Relaxed crystal structures

Pd2CuIn (I4/mmm), relaxed in r2SCAN:
{"group": "I4/mmm", "cell": {"a": 4.095, "c": 7.264}, "sites": [["Pd", "4d", 0, 0.5, 0.25], ["Cu", "2a", 0, 0, 0], ["In", "2b", 0, 0, 0.5]]}

WPd3 (I4/mmm), relaxed in r2SCAN:
{"group": "I4/mmm", "cell": {"a": 3.847, "c": 7.982}, "sites": [["W", "2a", 0, 0, 0], ["Pd", "2b", 0, 0, 0.5], ["Pd", "4d", 0, 0.5, 0.25]]}

TaPd3 (I4/mmm), relaxed in LDA:
{"group": "I4/mmm", "cell": {"a": 3.844, "c": 7.894}, "sites": [["Ta", "2a", 0, 0, 0], ["Pd", "2b", 0, 0, 0.5], ["Pd", "4d", 0, 0.5, 0.25]]}
